Relaxed surfaces of Zr2Te3 (R-3)

Miller indices refer to the conventional cell with roughly a = 7.0 Å, c = 20.3 Å. A slab's termination, or an adsorbate's site, needn't be the most stable one. Unless it was free, the lattice is the bulk crystal's, which may come from another functional.

A (2-1-13) slab with O added as an adsorbate (OTe18Zr12), relaxed in RPBE with the first 19 atoms held:
31
Lattice="7.9848 0 0 3.1217 11.8243 0 0 0 23.1228" pbc="T T F"
Te 3.077 5.455 5.339
Te 2.552 1.476 6.124
Te 4.516 9.379 6.108
Te 8.709 10.312 6.572
Te 6.511 2.561 6.704
Zr 9.02 4.015 6.73
Zr 2.052 7.664 6.718
Zr 0.089 0.132 6.838
Te 7.45 6.454 6.854
Zr 6.177 11.009 7.85
Te 1.72 3.693 9.39
Te 2.788 7.779 9.41
Te 3.753 11.644 9.513
Zr 9.087 10.249 9.606
Zr 7.114 2.338 9.663
Zr 8.263 6.251 9.721
Te 5.612 4.856 9.814
Te 4.523 0.983 9.937
Te 6.577 8.721 9.917
Zr 3.134 5.566 11.43
O 4.553 9.522 12.078
Zr 3.663 11.268 12.333
Zr 6.073 4.466 12.528
Zr 5.146 0.894 12.614
Te 7.747 2.209 12.724
Te 8.483 6.231 12.688
Zr 6.245 8.935 12.748
Te 9.204 9.933 12.706
Te 3.508 3.216 13.056
Te 4.697 6.71 13.794
Te 6.018 11.438 14.244

A (2-1-13) slab with O added as an adsorbate (OTe18Zr12), relaxed in RPBE with the first 19 atoms held:
31
Lattice="7.9848 0 0 3.1217 11.8243 0 0 0 23.1228" pbc="T T F"
Te 3.077 5.455 5.339
Te 2.552 1.476 6.124
Te 4.516 9.379 6.108
Te 8.709 10.312 6.572
Te 6.511 2.561 6.704
Zr 9.02 4.015 6.73
Zr 2.052 7.664 6.718
Zr 0.089 0.132 6.838
Te 7.45 6.454 6.854
Zr 6.177 11.009 7.85
Te 1.72 3.693 9.39
Te 2.788 7.779 9.41
Te 3.753 11.644 9.513
Zr 9.087 10.249 9.606
Zr 7.114 2.338 9.663
Zr 8.263 6.251 9.721
Te 5.612 4.856 9.814
Te 4.523 0.983 9.937
Te 6.577 8.721 9.917
Zr 3.242 5.479 11.419
Zr 6.155 4.615 12.529
Te 9.875 9.979 12.486
Zr 5.312 0.759 12.565
Te 7.82 2.242 12.605
Zr 7.29 8.681 12.572
Te 8.696 6.158 12.759
Te 3.728 3.196 13.194
Te 4.827 7.147 13.255
Zr 3.732 11.637 13.994
Te 6.606 10.969 14.268
O 3.104 11.756 15.616

A (2-1-13) slab with CO added as an adsorbate (COTe18Zr12), relaxed in RPBE with the first 17 atoms held:
32
Lattice="7.9848 0 0 3.1217 11.8243 0 0 0 23.1228" pbc="T T F"
Te 6.109 11.152 6.755
Te 4.684 7.197 7.418
Te 3.639 3.277 7.459
Te 7.727 2.441 7.879
Te 8.638 6.205 7.885
Te 9.675 9.961 7.941
Zr 7.133 8.696 8.035
Zr 5.298 0.835 8.06
Zr 6.056 4.696 8.092
Zr 3.75 11.726 8.352
Zr 3.122 5.5 9.39
Te 4.523 0.983 10.686
Te 6.577 8.721 10.706
Te 5.612 4.856 10.809
Zr 8.263 6.251 10.902
Zr 7.114 2.338 10.959
Zr 9.087 10.249 11.017
Te 1.777 3.632 11.089
Te 2.834 7.819 11.096
Te 3.841 11.61 11.093
Zr 6.204 11.007 12.791
Zr 0.096 0.104 13.843
Zr 1.127 4.027 13.766
Te 7.518 6.441 13.764
Zr 2.136 7.632 13.802
Te 6.573 2.596 13.881
Te 8.737 10.243 14.024
Te 2.607 1.472 14.491
Te 4.573 9.34 14.513
Te 3.226 5.416 15.109
C 7.72 0.289 16.086
O 7.534 0.382 17.218

A (2-1-13) slab with CO added as an adsorbate (COTe18Zr12), relaxed in RPBE with the first 19 atoms held:
32
Lattice="7.9848 0 0 3.1217 11.8243 0 0 0 23.1228" pbc="T T F"
Te 3.077 5.455 5.339
Te 2.552 1.476 6.124
Te 4.516 9.379 6.108
Te 8.709 10.312 6.572
Te 6.511 2.561 6.704
Zr 9.02 4.015 6.73
Zr 2.052 7.664 6.718
Zr 0.089 0.132 6.838
Te 7.45 6.454 6.854
Zr 6.177 11.009 7.85
Te 1.72 3.693 9.39
Te 2.788 7.779 9.41
Te 3.753 11.644 9.513
Zr 9.087 10.249 9.606
Zr 7.114 2.338 9.663
Zr 8.263 6.251 9.721
Te 5.612 4.856 9.814
Te 4.523 0.983 9.937
Te 6.577 8.721 9.917
Zr 3.146 5.49 11.377
Te 9.711 9.709 12.502
Zr 3.589 11.777 12.494
Te 7.772 2.629 12.558
Zr 6.013 4.82 12.557
Zr 7.103 8.72 12.599
Zr 5.406 0.667 12.683
Te 8.622 6.216 12.749
Te 3.704 3.249 13.193
Te 4.632 7.241 13.284
Te 6.105 11.109 13.848
C 7.209 0.263 14.175
O 6.232 0.5 14.881

A (2-1-13) slab with N added as an adsorbate (NTe18Zr12), relaxed in RPBE with the first 19 atoms held:
31
Lattice="7.9848 0 0 3.1217 11.8243 0 0 0 23.1228" pbc="T T F"
Te 3.077 5.455 5.339
Te 2.552 1.476 6.124
Te 4.516 9.379 6.108
Te 8.709 10.312 6.572
Te 6.511 2.561 6.704
Zr 9.02 4.015 6.73
Zr 2.052 7.664 6.718
Zr 0.089 0.132 6.838
Te 7.45 6.454 6.854
Zr 6.177 11.009 7.85
Te 1.72 3.693 9.39
Te 2.788 7.779 9.41
Te 3.753 11.644 9.513
Zr 9.087 10.249 9.606
Zr 7.114 2.338 9.663
Zr 8.263 6.251 9.721
Te 5.612 4.856 9.814
Te 4.523 0.983 9.937
Te 6.577 8.721 9.917
Zr 3.14 5.57 11.439
N 4.584 9.489 12.039
Zr 3.801 11.193 12.387
Zr 6.041 4.516 12.544
Zr 5.091 0.873 12.631
Te 7.676 2.205 12.744
Te 8.502 6.172 12.681
Te 9.242 9.948 12.672
Zr 6.222 8.909 12.794
Te 3.485 3.193 13.035
Te 4.638 6.689 13.841
Te 6.057 11.4 14.337

A (2-1-13) slab with N added as an adsorbate (NTe18Zr12), relaxed in RPBE with the first 17 atoms held:
31
Lattice="7.9848 0 0 3.1217 11.8243 0 0 0 23.1228" pbc="T T F"
Te 6.109 11.152 6.755
Te 4.684 7.197 7.418
Te 3.639 3.277 7.459
Te 7.727 2.441 7.879
Te 8.638 6.205 7.885
Te 9.675 9.961 7.941
Zr 7.133 8.696 8.035
Zr 5.298 0.835 8.06
Zr 6.056 4.696 8.092
Zr 3.75 11.726 8.352
Zr 3.122 5.5 9.39
Te 4.523 0.983 10.686
Te 6.577 8.721 10.706
Te 5.612 4.856 10.809
Zr 8.263 6.251 10.902
Zr 7.114 2.338 10.959
Zr 9.087 10.249 11.017
Te 1.795 3.667 11.197
Te 2.791 7.764 11.215
Te 3.808 11.635 11.165
N 9.043 10.215 13.067
Te 7.429 6.476 13.734
Zr 7.078 10.704 13.806
Te 6.619 2.451 13.914
Zr 1.139 4.037 13.901
Zr 10.661 11.454 13.868
Zr 9.746 8.228 13.967
Te 2.378 1.253 14.47
Te 4.556 9.32 14.517
Te 2.891 5.765 15.226
Te 8.846 10.287 16.063

A (2-1-13) slab with OH added as an adsorbate (HOTe18Zr12), relaxed in RPBE with the first 11 atoms held:
32
Lattice="7.9848 0 0 3.1217 11.8243 0 0 0 23.1228" pbc="T T F"
Te 6.109 11.152 6.755
Te 4.684 7.197 7.418
Te 3.639 3.277 7.459
Te 7.727 2.441 7.88
Te 8.638 6.205 7.885
Te 9.675 9.961 7.941
Zr 7.133 8.696 8.035
Zr 5.299 0.835 8.06
Zr 6.056 4.696 8.092
Zr 3.75 11.726 8.352
Zr 3.122 5.5 9.39
Te 4.397 0.995 10.744
Zr 7.044 2.265 10.736
Te 6.557 8.787 10.78
Zr 9.082 10.348 10.793
Te 5.562 4.849 10.893
Zr 8.234 6.265 10.883
Te 1.705 3.634 11.039
Te 2.799 7.838 11.057
Te 3.764 11.634 11.207
Zr 6.257 11.016 12.789
Zr 1.161 4.029 13.74
Te 6.735 2.435 13.77
Te 7.549 6.439 13.766
Zr 2.146 7.654 13.776
Te 8.883 10.329 13.874
Te 2.779 1.562 14.395
Te 4.668 9.248 14.396
Zr 0.291 0.1 14.622
Te 3.221 5.448 15.13
O 0.047 0.151 16.518
H 0.425 0.033 17.399
